Relaxed structures: amorphous Ge16As5Se79

A learned potential made each cell by melting and quenching, and DFT then relaxed it at 0 K.

A cell of the glass, with its volume free (As4Ge16Se77), relaxed in r2SCAN+rVV10:
97
Lattice="14.3886 0 0 0 14.3886 0 0 0 14.3886" pbc="T T T"
Se 12.107 2.7 0.033
Se 8.708 5.101 0.008
Se 11.835 10.798 0.173
Ge 1.238 1.211 0.564
Se 4.147 3.983 0.554
Se 1.124 9.958 0.595
Se 3.485 0.517 0.881
Se 10.259 6.685 0.896
Se 4.726 10.18 1.144
Se 10.667 14.043 1.075
Se 8.866 8.506 1.151
Se 6.917 13.954 1.267
Se 13.729 8.677 1.415
Ge 0.834 12.225 1.391
Se 5.997 4.074 2.009
Ge 11.687 12.139 2.125
Se 2.974 12.998 2.193
As 1.157 4.14 2.337
Se 2.561 7.282 2.341
Se 6.609 10.766 2.414
Se 0.226 1.918 2.594
Se 7.223 1.003 3.049
Se 5.854 6.189 3.023
Ge 0.355 7.355 3.148
Se 13.607 5.271 3.256
Se 13.756 12.368 3.265
Se 10.552 2.887 3.385
Se 9.973 11.579 3.671
As 9.543 0.746 3.843
Se 8.868 4.369 4.024
Ge 3.662 6.011 3.992
Se 2.65 3.909 4.293
Se 6.527 9.568 4.446
Se 10.606 8.149 4.632
Se 2.785 10.749 4.884
Se 3.876 0.119 5.115
Se 0.011 8.162 5.336
Ge 10.88 10.351 5.512
Se 5.755 13.148 5.457
Ge 4.991 10.914 5.754
Se 14.219 1.611 5.982
Ge 2.152 8.782 6.041
Se 8.925 1.094 6.128
Ge 8.337 3.394 6.137
Se 5.941 3.696 6.128
Se 3.844 7.104 6.105
Se 11.236 6.661 6.325
Se 12.972 11.08 6.369
Se 7.133 6.97 6.799
Se 3.516 1.377 7.058
Se 12.721 2.912 7.259
Se 9.52 10.835 7.387
Ge 1.317 0.655 7.656
Se 1.696 4.957 7.725
Ge 9.284 6.447 7.695
Se 5.389 10.486 8.05
Se 1.265 12.693 8.105
Se 9.369 4.105 8.153
Ge 11.616 11.647 8.239
Se 11.935 13.99 8.208
Se 1.717 9.21 8.334
Se 5.608 3.861 8.387
Ge 0.024 3.642 8.783
Se 6.201 6.239 8.783
As 3.977 8.626 8.938
Se 12.762 8.519 9.033
Se 3.243 12.68 9.287
Se 0.893 1.653 9.743
Se 2.726 5.303 9.823
Se 9.228 7.627 9.761
Se 7.138 0.903 9.972
Se 8.61 13.489 10.112
Ge 10.792 0.065 10.212
Se 12.464 10.557 10.192
Se 11.436 7.047 10.282
Se 11.243 2.368 10.515
Se 13.757 4.691 10.838
Se 0.976 6.438 10.864
Se 3.606 9.468 11.161
Se 4.186 2.077 11.405
Se 5.794 3.84 11.64
Se 2.773 13.444 11.566
Se 11.994 13.258 11.859
Ge 5.904 0.519 12.002
Se 5.777 9.063 12.118
Se 9.508 4.679 12.25
Se 4.898 12.757 12.233
As 10.372 2.497 12.739
Se 4.578 5.285 13.052
Se 8.384 11.52 13.128
Se 1.184 2.849 13.202
Se 8.951 9.28 13.237
Ge 10.544 12.531 13.605
Se 7.518 0.889 13.731
Se 13.863 4.196 14.124
Se 0.096 13.695 14.096
Se 5.236 8.253 14.245

A cell of the glass, with its volume free (As6Ge16Se80), relaxed in r2SCAN+rVV10:
102
Lattice="14.5103 0 0 0 14.5103 0 0 0 14.5103" pbc="T T T"
Se 6.964 7.862 0.107
Se 9.409 10.693 0.191
Se 10.996 4.11 0.42
Se 9.874 14.402 0.381
Se 13.221 3.341 0.468
Ge 12.245 14.31 0.456
Se 1.337 13.956 1.07
Se 2.727 7.325 1.599
Se 9.878 7.392 1.829
Ge 0.555 8.146 1.917
Se 3.537 12.136 1.92
Se 1.802 3.852 2.023
Se 5.213 10.446 2.088
Se 6.936 13.606 2.063
Se 13.622 6.246 2.331
Se 8.576 2.281 2.524
Se 8.718 5.463 2.477
As 10.445 3.803 2.749
As 0.412 0.857 2.833
Se 4.76 1.695 2.75
Se 12.663 14.454 2.764
Ge 3.895 8.75 3.086
Ge 4.793 13.793 3.183
Se 0.455 10.055 3.254
Se 8.27 12.293 3.406
Se 9.281 8.888 3.59
Se 11.059 10.425 3.615
Se 0.258 4.729 3.658
Se 5.646 7.243 3.749
Se 3.118 2.904 3.839
Se 1.181 13.72 4.484
Se 8.357 1.263 4.643
Se 9.678 13.886 4.591
Se 2.427 9.628 4.757
Se 11.286 6.287 5.374
Se 12.476 9.806 5.383
Se 6.49 10.346 5.53
Se 4.483 13.309 5.558
Se 2.873 6.147 5.985
As 5.145 6.959 6.079
Se 13.704 2.357 6.216
Se 6.13 3.693 6.189
Se 9.648 4.819 6.242
Ge 0.189 0.171 6.415
Se 13.272 5.897 6.512
Se 4.543 9.316 6.531
Se 10.53 10.347 6.79
Se 6.306 13.819 6.837
Se 4.232 2.481 6.941
Se 7.398 11.596 7.183
Se 1.846 11.824 7.318
Se 12.911 13.406 7.298
Se 8.193 6.27 7.481
Ge 3.29 4.573 7.708
Se 10.045 1.257 7.787
As 14.026 11.302 7.81
Se 13.563 7.714 8.013
Se 1.814 0.733 8.078
Ge 0.251 2.497 8.362
As 6.964 4.362 8.387
As 11.3 7.781 8.838
Se 9.357 13.801 8.871
Se 1.267 4.541 8.999
Se 11.154 4.53 9.05
Se 11.152 10.188 9.045
Se 4.968 5.529 9.157
Ge 11.145 2.254 9.651
Se 3.29 9.388 9.687
Ge 2.128 11.46 9.674
Se 6.256 1.26 10.194
Se 13.42 1.784 10.219
Se 14.363 11.31 10.25
Se 3.281 13.268 10.729
Ge 8.358 0.325 10.77
Se 12.516 5.077 10.965
Se 7.117 8.905 11.131
Se 11.621 7.259 11.214
Se 0.418 7.542 11.236
Se 3.568 3.022 11.634
Se 9.961 1.825 11.674
Ge 2.436 8.613 11.757
Se 1.413 14.219 11.801
Se 8.996 5.645 11.939
Se 11.665 12.561 12.029
Se 7.725 12.973 12.087
Se 6.794 4.853 12.162
Ge 5.467 1.793 12.394
Se 3.939 6.96 12.483
Ge 8.463 7.83 12.774
Ge 5.542 8.641 12.89
Se 4.62 10.83 12.931
Se 10.424 9.095 13.281
Se 14.47 6.696 13.366
Se 2.356 10.353 13.391
Ge 9.696 12.616 13.35
Se 13.227 1.469 13.579
Se 2.36 2.959 13.657
Ge 2.466 0.576 13.776
Se 6.842 3.121 13.789
Se 4.78 14.473 13.767
Se 13.023 12.29 13.932
Se 13.864 8.735 14.444

A cell of the glass, with its volume free (As4Ge16Se78), relaxed in r2SCAN+rVV10:
98
Lattice="14.3764 0 0 0 14.3764 0 0 0 14.3764" pbc="T T T"
Se 9.139 0.353 0.11
Se 4.142 7.593 0.125
Se 5.542 2.103 0.18
Se 13.25 13.71 0.17
Se 0.798 5.005 0.567
Se 2.69 13.969 0.819
As 5.491 5.742 0.864
Se 12.21 7.176 0.855
Se 1.798 1.851 0.985
Ge 10.383 2.184 1.015
Se 4.341 11.418 1.017
Se 0.618 10.61 1.199
Ge 0.656 12.957 1.527
Se 8.877 3.877 1.801
Ge 3.891 2.502 1.917
Se 8.566 7.745 2.096
Se 2.83 7.8 2.062
Ge 2.695 10.164 2.221
Se 8.781 13.785 2.268
Ge 12.267 13.834 2.342
Se 3.973 4.83 2.482
Se 13.766 4.955 2.492
Se 10.507 12.209 2.482
Se 7.7 9.869 2.662
Se 5.588 12.451 2.738
Se 6.747 6.463 2.82
Se 7.338 2.493 2.907
Se 11.598 1.625 2.952
Se 14.159 13.406 3.704
Se 4.512 1.697 4.096
Se 0.873 5.603 4.2
Se 12.096 10.192 4.489
Se 2.552 10.738 4.516
Se 11.385 5.056 4.602
Ge 4.036 12.582 4.562
Se 2.796 0.246 4.714
Se 13.637 8.503 5.026
Se 7.442 9.639 4.987
Se 8.134 2.236 5.147
Se 1.26 3.587 5.325
Se 4.378 7.602 5.376
Se 7.799 5.413 5.544
Se 8.225 14.314 5.505
Ge 12.212 6.853 6.001
Se 11.653 3.226 6.061
Se 8.746 11.169 6.203
Ge 10.859 10.123 6.512
Ge 5.777 6.101 6.581
Se 5.285 12.222 6.572
Ge 13.805 3.783 6.842
Se 6.25 14.288 6.917
Se 10.317 7.863 6.956
Se 12.103 0.094 7.175
Se 4.459 4.224 7.24
Se 2.841 7.811 7.172
Se 0.814 12.416 7.179
Se 8.908 4.982 7.606
Se 13.645 5.998 7.681
Ge 13.173 12.643 8.339
Se 10.108 0.512 8.384
Se 6.527 7.347 8.439
Se 7.891 3.135 8.606
Se 11.74 10.763 8.612
Se 14.179 2.363 8.695
Ge 4.336 7.951 9.047
Se 2.303 12.985 9.137
Se 0.909 9.264 9.463
Ge 4.656 4.433 9.574
Se 0.946 4.177 9.838
Se 3.573 2.255 9.874
Se 4.767 10.058 9.989
Ge 2.533 10.86 10.165
Se 11.277 4.706 10.273
As 11.227 1.123 10.478
Se 6.83 4.082 10.46
Se 3.54 6.263 10.629
Se 13.731 13.214 10.606
Se 11.643 6.957 10.837
Se 7.648 12.766 10.926
Se 5.939 14.348 11.108
Se 8.142 8.716 11.354
Se 11.488 13.324 11.42
Se 3.881 13.307 11.538
Se 9.231 1.842 11.672
As 0.003 9.574 11.735
Se 0.818 3.614 12.002
Se 3.027 2.102 12.113
Ge 10.386 3.854 12.313
Ge 9.898 7.478 12.4
Se 1.888 10.952 12.446
Se 0.934 7.794 13.047
Se 7.144 9.855 13.136
Se 8.227 11.935 13.063
Se 4.526 3.709 13.206
Se 8.96 5.485 13.3
As 13.609 6.157 13.457
Se 11.998 3.132 13.904
Se 11.117 8.834 13.941

A cell of the glass, with its volume free (As6Ge16Se80), relaxed in r2SCAN+rVV10:
102
Lattice="14.6119 0 0 0 14.6119 0 0 0 14.6119" pbc="T T T"
Se 4.976 3.454 0.003
Ge 2.212 13.67 0.573
Se 4.544 13.362 0.846
Ge 2.9 2.659 0.996
Se 1.496 4.591 1.129
As 14.137 7.374 1.32
Se 11.824 8.289 1.335
Se 11.43 4.322 1.692
Se 5.284 6.583 1.7
Se 11.447 1.903 1.812
Ge 7.004 9.458 1.942
Se 7.457 11.777 1.915
Se 4.722 8.858 2.009
Se 7.198 1.145 2.178
Se 13.746 13.632 2.419
Se 1.447 13.212 2.778
Se 0.664 8.824 2.901
Se 12.739 11.607 2.872
Se 3.476 1.778 3.133
Se 5.67 2.599 3.231
Se 8.028 4.836 3.434
Se 8.428 8.546 3.634
Ge 10.387 4.644 3.812
Se 0.066 2.097 4.019
Se 6.412 12.28 4.03
Se 9.956 13.841 4.135
Ge 7.631 14.347 4.071
Se 14.383 5.481 4.387
Se 3.573 6.196 4.412
Ge 1.396 7.188 4.456
Se 7.429 6.721 4.713
Se 11.145 6.732 4.691
Se 11.352 2.785 4.972
Se 13.313 11.769 5.232
As 1.109 3.767 5.39
Se 0.709 0.324 5.471
Se 7.002 1.049 5.936
Se 13.071 9.542 5.91
Se 3.045 11.545 6.211
Se 4.559 13.331 6.318
Se 9.919 13.197 6.408
Ge 3.808 7.35 6.479
Se 1.668 8.419 6.486
Se 5.665 8.889 6.519
Se 9.533 9.195 6.905
Se 10.905 6.038 6.969
Ge 9.03 0.672 7.098
Se 10.426 2.608 7.117
Se 5.083 4.103 7.127
Se 14.199 3.591 7.316
Se 1.272 12.492 7.487
Ge 0.253 1.361 7.577
Se 7.276 4.252 7.915
As 11.665 9.594 7.881
Se 12.518 7.233 8.078
Se 3.889 5.773 8.261
Se 2.418 1.504 8.529
Se 13.263 14.556 8.602
Se 4.94 13.225 8.658
Se 6.158 8.677 8.837
Ge 8.351 9.616 8.918
Ge 2.654 13.812 8.983
Se 8.348 11.991 9.141
Se 8.507 0.527 9.405
Ge 7.433 2.645 9.686
Se 2.143 8.858 9.689
As 12.246 1.391 10.263
Se 13.459 4.608 10.5
Se 9.63 6.6 10.505
Se 14.073 11.279 10.652
Se 5.419 1.938 10.789
Se 3.888 3.696 10.802
Se 1.683 6.828 10.756
Se 13.161 9.091 10.863
Se 9.154 3.544 11.028
Se 9.299 8.878 10.969
Se 14.193 2.504 11.209
Se 3.282 10.245 11.195
Se 1.795 13.94 11.19
As 7.732 5.439 11.436
Se 8.714 12.163 11.479
Se 12.011 14.026 11.645
Ge 1.467 11.691 11.856
Se 5.067 12.912 11.916
Ge 14.463 7.544 12.152
Se 12.802 5.853 12.425
Se 6.732 11.345 12.424
Se 4.788 7.006 12.591
Ge 3.943 4.778 12.951
As 10.442 0.339 13.231
Se 1.573 4.721 13.392
Se 5.284 14.554 13.596
Se 8.025 5.191 13.824
Se 11.656 9.519 13.965
Se 0.672 8.5 14.165
Se 1.112 11.797 14.201
Se 1.574 1.156 14.295
Se 12.326 1.379 14.344
Ge 6.462 6.909 14.281
Se 7.806 8.852 14.393
Se 12.199 11.762 14.378
Se 10.129 12.978 14.597

A cell of the glass, with its volume free (As4Ge16Se78), relaxed in r2SCAN+rVV10:
98
Lattice="14.3062 0 0 0 14.3062 0 0 0 14.3062" pbc="T T T"
Se 6.881 12.843 0.123
Ge 12.396 14.068 0.207
Se 0.63 5.006 0.259
Se 13.316 2.007 0.38
Ge 0.458 11.63 0.397
Se 6.755 4.777 0.501
Se 13.292 9.761 0.566
Ge 4.77 13.804 0.639
Se 3.947 5.837 1.342
Se 5.767 1.32 1.806
Se 3.44 12.267 1.924
Se 1.688 6.197 1.954
Se 9.303 7.766 1.97
Se 5.845 9.616 2.01
Se 9.098 3.537 2.103
Se 0.496 12.977 2.348
Se 12.419 13.075 2.342
Se 2.192 2.214 2.566
Se 14.066 2.418 2.551
Se 12.635 6.804 2.573
Ge 13.749 8.951 2.725
Se 9.125 11.605 2.893
Ge 8.027 9.497 2.965
Se 4.768 4.597 3.186
Se 1.779 9.114 3.241
Se 10.751 2.359 3.36
Se 7.214 12.648 3.763
As 10.777 7.651 3.874
Ge 8.241 4.642 4.05
Se 6.362 6.117 4.07
Se 4.267 13.888 4.377
Se 12.921 10.152 4.639
Se 2.98 1.587 4.677
Se 1.271 5.252 5.02
Se 10.038 5.723 5.213
Ge 9.512 1.705 5.286
Se 7.416 2.805 5.338
Se 7.882 9.122 5.337
Ge 0.911 9.982 5.274
Se 4.533 10.477 5.359
Se 13.522 0.697 5.649
Ge 6.798 11.22 5.694
Se 9.678 13.688 5.71
Se 14.116 6.83 5.913
Se 1.323 12.204 5.964
As 3.664 12.491 6.319
Se 13.584 2.81 6.708
Se 1.497 3.72 6.786
Se 1.292 8.317 6.971
Se 10.589 2.45 7.288
Se 5.2 5.05 7.41
Se 13.033 13.589 7.501
Ge 10.805 0.095 7.657
Se 10.249 10.29 7.772
Se 2.181 0.879 8.036
Se 4.539 1.329 7.964
Se 8.468 6.755 7.975
Se 6.667 11.757 8.077
As 10.577 7.864 8.332
Se 13.525 9.942 8.493
Se 4.174 8.826 8.635
Se 12.41 5.029 8.712
Se 7.405 13.884 8.717
Se 5.192 3.248 9.051
Ge 5.109 6.671 9.144
Se 11.642 11.189 9.411
Se 0.97 10.991 9.572
Se 9.574 13.712 9.595
Se 0.086 5.819 9.685
Se 7.273 7.251 10.002
Se 1.652 0.302 10.259
Se 9.331 3.364 10.263
Ge 11.663 3.706 10.561
Se 10.277 7.765 10.721
Se 12.563 1.517 10.895
Se 3.75 5.804 10.874
Ge 3.875 9.314 10.95
Se 0.561 2.107 11.183
Se 5.001 11.39 11.306
Se 1.542 9.649 11.468
Ge 13.432 6.57 11.717
Se 12.22 8.606 11.702
Se 8.792 11.051 11.797
Se 7.016 1.805 12.307
Se 4.628 7.48 12.318
As 8.879 3.33 12.613
Se 12.085 4.833 12.605
Se 7.604 5.379 12.688
Se 13.742 12.855 12.941
Se 3.677 0.301 12.963
Se 1.098 6.741 12.996
Ge 6.689 11.024 12.959
Se 3.452 2.588 13.498
Se 10.095 11.591 13.641
Se 10.092 13.987 13.848
Ge 5.762 2.669 14.123
Se 6.526 8.929 14.188
Se 2.726 11.091 14.252

A cell of the glass, with its volume free (As6Ge16Se80), relaxed in r2SCAN+rVV10:
102
Lattice="14.6219 0 0 0 14.6219 0 0 0 14.6219" pbc="T T T"
Se 5.082 9.84 0.015
Se 7.693 7.027 0.111
Se 10.147 9.119 0.117
Se 10.194 12.461 0.166
Se 4.223 5.861 0.34
Ge 11.848 10.782 0.394
Ge 11.49 14.374 0.671
Se 10.142 1.632 0.821
Se 1.216 12.666 0.799
Ge 0.291 10.457 0.906
Se 5.221 2.707 1.091
Se 10.879 4.626 1.147
Se 1.665 8.668 1.143
Se 6.282 0.606 1.27
Se 13.272 7.34 1.727
Se 13.053 10.942 2.417
Se 11.17 6.525 2.485
Se 3 0.376 2.936
Ge 2.235 12.741 2.891
Se 12.471 14.505 2.863
Se 7.449 10.472 2.987
Se 4.291 11.511 2.98
Se 11.413 2.005 3.059
Se 1.012 2.762 3.149
Se 4.665 8.038 3.336
Se 6.282 0.176 3.583
As 9.759 10.519 3.596
Se 1.176 6.306 3.737
Se 14.048 7.818 3.907
Se 8.384 0.982 4.191
Se 14.365 4.393 4.244
Se 8.407 7.064 4.174
Se 4.657 5.838 4.292
Ge 6.695 8.697 4.381
Se 0.908 12.157 4.76
As 2.022 1.377 4.88
Se 8.003 3.176 4.976
Se 9.956 8.559 5.103
Se 12.94 2.077 5.339
Se 4.02 2.653 5.347
Se 4.517 12.067 5.277
Se 9.608 12.199 5.324
Se 11.934 12.353 5.4
As 2.618 10.575 5.543
Se 12.563 10.308 6.403
Se 4.246 6.376 6.54
Se 6.393 9.262 6.692
Se 10.925 5.053 6.992
Se 1.013 5.785 7.083
Ge 8.036 2.325 7.182
Ge 11.696 2.797 7.202
Se 6.343 6.99 7.371
Se 6.606 0.447 7.54
Se 10.047 1.162 7.654
Se 3.668 2.966 7.65
Se 1.432 3.559 7.82
Se 3.44 13.943 7.799
Se 2.035 10.377 7.865
Se 14.129 13.386 8.153
Ge 12.878 11.375 8.504
Ge 1.672 12.592 8.625
As 13.447 7.828 8.691
Se 9.239 11.115 8.698
Se 9.531 7.591 8.774
Se 13.36 2.481 8.897
Se 1.151 7.22 8.932
Se 7.303 3.666 9.02
Se 10.957 12.605 9.168
As 10.562 5.479 9.353
Ge 6.725 1.426 9.731
Se 13.542 9.773 10.133
Ge 4.105 13.808 10.095
Se 12.709 6.166 10.255
Se 5.926 12.292 10.273
Se 12.372 1.617 10.825
Se 8.59 0.414 10.886
Se 8.774 10.471 10.937
Se 4.713 1.324 10.974
As 8.778 8.041 11.041
Se 6.381 8.285 10.989
Se 2.063 12.941 10.96
Se 5.649 6.077 11.271
Se 2.734 4.516 11.373
Se 1.432 2.552 11.466
Se 8.995 4.433 12.248
Se 12.209 3.363 12.392
Ge 6.219 12.692 12.612
Se 7.716 14.547 12.983
Se 3.597 10.838 13.145
Ge 14.441 3.084 13.178
Se 11.306 7.518 13.457
Se 13.6 10.42 13.492
Se 7.211 3.474 13.589
Ge 6.164 5.62 13.58
Se 13.107 14.312 13.562
Se 4.111 13.081 13.659
Ge 2.831 4.386 13.753
Se 7.119 10.823 13.823
Ge 9.662 5.835 14.046
Se 3.297 2.115 14.381
Se 0.615 4.912 14.456
Se 14.615 1.161 14.579
